Relaxed structures from a DFT study of these cases:
- atomic N on the Al-terminated θ-CuAl2(001) surface; 1.4 N atoms/nm²
- subsurface interstitial N under the Al-terminated θ-CuAl2(001) surface; 1.4 N atoms/nm²
- inward diffusion of N at the Al-terminated θ-CuAl2(001) surface; 1.4 N atoms/nm²
- outward diffusion of N at the Al-terminated θ-CuAl2(001) surface; 1.4 N atoms/nm²
- the transition state for diffusion of N into the Al-terminated θ-CuAl2(001) surface; 1.4 N atoms/nm²

They can include metastable forms, forms that only their symmetry keeps from distorting, and reference structures, such as a clean host or a free molecule. Many lattices were held, and may come from another functional. Learned potentials proposed many of the starting structures, and made any amorphous part.

A slab (48 Al, 20 Cu and 1 N atoms), relaxed in rev-vdW-DF2 with the first 24 atoms held:
69
Lattice="8.5418 0 0 0 8.5418 0 0 0 25.7" pbc="T T F"
Al 2.135 0.783 5.5
Al 5.054 2.135 5.5
Al 7.758 2.135 5.5
Al 2.135 3.488 5.5
Al 6.406 5.054 5.5
Al 0.783 6.406 5.5
Al 3.488 6.406 5.5
Al 6.406 7.758 5.5
Cu 0 0 6.717
Cu 4.271 0 6.717
Cu 0 4.271 6.717
Cu 4.271 4.271 6.717
Al 6.406 0.783 7.934
Al 0.783 2.135 7.934
Al 3.488 2.135 7.934
Al 6.406 3.488 7.934
Al 2.135 5.054 7.934
Al 5.054 6.406 7.934
Al 7.758 6.406 7.934
Al 2.135 7.758 7.934
Cu 0 0 9.15
Cu 4.271 0 9.15
Cu 0 4.271 9.15
Cu 4.271 4.271 9.15
Al 2.134 3.5 10.349
Al 0.786 6.41 10.343
Al 3.448 6.41 10.331
Al 2.135 0.758 10.362
Al 5.031 2.132 10.365
Al 7.735 2.132 10.373
Al 6.406 5.05 10.355
Al 6.405 7.778 10.368
Cu 0.001 0.031 11.573
Cu 0.003 4.242 11.558
Cu 4.25 4.294 11.579
Cu 4.25 8.519 11.594
Al 3.349 2.13 12.618
Al 5.109 6.407 12.568
Al 6.352 3.454 12.741
Al 7.937 6.416 12.699
Al 6.349 0.804 12.782
Al 0.65 2.128 12.811
Al 2.101 5.064 12.79
Al 2.098 7.782 12.83
Cu 4.082 0.229 14.046
Cu 4.076 4.05 13.996
Cu 8.428 4.315 13.993
Cu 8.416 8.507 14.047
N 5.406 6.427 14.428
Al 7.671 2.146 15.186
Al 1.958 3.458 15.204
Al 6.229 4.865 15.168
Al 0.726 6.417 15.225
Al 3.566 6.42 15.218
Al 1.963 0.736 15.285
Al 4.983 2.151 15.307
Al 6.235 7.939 15.26
Cu 4.104 4.233 16.537
Cu 8.376 4.335 16.482
Cu 8.352 8.473 16.594
Cu 4.182 0.039 16.662
Al 6.315 1.114 17.546
Al 3.18 2.142 17.499
Al 0.56 2.159 17.538
Al 1.988 5.056 17.483
Al 2.018 7.689 17.533
Al 6.256 3.833 17.741
Al 4.772 6.357 17.721
Al 7.584 6.375 17.663

A slab (48 Al, 20 Cu and 1 N atoms), relaxed in rev-vdW-DF2 with the first 24 atoms held:
69
Lattice="8.5418 0 0 0 8.5418 0 0 0 25.7" pbc="T T F"
Al 2.135 0.783 5.5
Al 5.054 2.135 5.5
Al 7.758 2.135 5.5
Al 2.135 3.488 5.5
Al 6.406 5.054 5.5
Al 0.783 6.406 5.5
Al 3.488 6.406 5.5
Al 6.406 7.758 5.5
Cu 0 0 6.717
Cu 4.271 0 6.717
Cu 0 4.271 6.717
Cu 4.271 4.271 6.717
Al 6.406 0.783 7.934
Al 0.783 2.135 7.934
Al 3.488 2.135 7.934
Al 6.406 3.488 7.934
Al 2.135 5.054 7.934
Al 5.054 6.406 7.934
Al 7.758 6.406 7.934
Al 2.135 7.758 7.934
Cu 0 0 9.15
Cu 4.271 0 9.15
Cu 0 4.271 9.15
Cu 4.271 4.271 9.15
Al 5.051 2.135 10.35
Al 2.139 0.777 10.374
Al 7.78 2.134 10.365
Al 2.139 3.491 10.372
Al 6.405 5.041 10.362
Al 0.773 6.406 10.361
Al 3.499 6.407 10.377
Al 6.405 7.77 10.362
Cu 4.273 0.018 11.572
Cu 0.013 4.276 11.561
Cu 4.272 4.252 11.572
Cu 0.013 8.535 11.561
Al 6.415 0.778 12.744
Al 0.799 2.134 12.732
Al 6.415 3.492 12.744
Al 5.022 6.407 12.735
Al 7.711 6.405 12.725
Al 3.51 2.134 12.779
Al 2.173 5.057 12.767
Al 2.173 7.754 12.769
Cu 4.287 0.047 14.023
Cu 4.288 4.223 14.022
Cu 0.032 4.299 13.969
Cu 0.031 8.512 13.97
Al 7.869 2.134 15.149
Al 0.944 6.406 15.125
Al 2.177 0.78 15.154
Al 5.151 2.134 15.229
Al 2.178 3.49 15.151
Al 6.468 4.861 15.181
Al 6.466 7.953 15.182
Al 3.843 6.405 15.286
N 5.704 6.406 15.912
Cu 0.11 4.319 16.444
Cu 0.109 8.491 16.446
Cu 4.348 0.188 16.672
Cu 4.349 4.081 16.668
Al 2.27 5.094 17.448
Al 2.271 7.711 17.446
Al 3.124 2.136 17.517
Al 6.59 0.796 17.574
Al 0.521 2.135 17.647
Al 6.589 3.476 17.574
Al 8.265 6.404 17.739
Al 5.488 6.409 17.798

A slab (48 Al, 20 Cu and 1 N atoms), relaxed in rev-vdW-DF2 with the first 24 atoms held:
69
Lattice="8.5418 0 0 0 8.5418 0 0 0 25.7" pbc="T T F"
Al 2.135 0.783 5.5
Al 5.054 2.135 5.5
Al 7.758 2.135 5.5
Al 2.135 3.488 5.5
Al 6.406 5.054 5.5
Al 0.783 6.406 5.5
Al 3.488 6.406 5.5
Al 6.406 7.758 5.5
Cu 0 0 6.717
Cu 4.271 0 6.717
Cu 0 4.271 6.717
Cu 4.271 4.271 6.717
Al 6.406 0.783 7.934
Al 0.783 2.135 7.934
Al 3.488 2.135 7.934
Al 6.406 3.488 7.934
Al 2.135 5.054 7.934
Al 5.054 6.406 7.934
Al 7.758 6.406 7.934
Al 2.135 7.758 7.934
Cu 0 0 9.15
Cu 4.271 0 9.15
Cu 0 4.271 9.15
Cu 4.271 4.271 9.15
Al 0.789 6.402 10.343
Al 3.45 6.4 10.331
Al 2.133 0.772 10.353
Al 5.027 2.137 10.364
Al 7.731 2.138 10.371
Al 2.134 3.511 10.362
Al 6.405 5.033 10.369
Al 6.406 7.761 10.354
Cu 0.002 0.027 11.557
Cu 0.001 4.238 11.571
Cu 4.249 4.292 11.594
Cu 4.248 8.515 11.58
Al 3.353 2.139 12.622
Al 5.109 6.401 12.571
Al 6.354 0.811 12.74
Al 7.934 6.396 12.693
Al 0.655 2.137 12.805
Al 6.347 3.46 12.775
Al 2.101 5.027 12.826
Al 2.103 7.746 12.792
Cu 4.083 0.214 14
Cu 4.083 4.034 14.048
Cu 8.42 4.301 14.039
Cu 8.431 8.495 13.99
N 5.414 6.392 14.431
Al 1.965 0.787 15.217
Al 7.672 2.12 15.182
Al 6.236 4.867 15.245
Al 0.743 6.393 15.211
Al 3.58 6.391 15.228
Al 6.237 7.951 15.173
Al 4.986 2.115 15.314
Al 1.963 3.513 15.273
Cu 8.384 8.471 16.476
Cu 4.112 0.036 16.553
Cu 8.356 4.335 16.574
Cu 4.183 4.235 16.664
Al 0.542 2.107 17.538
Al 3.161 2.132 17.495
Al 6.316 3.177 17.547
Al 2.012 5.117 17.528
Al 1.994 7.75 17.496
Al 6.276 0.457 17.74
Al 4.804 6.447 17.727
Al 7.619 6.429 17.668
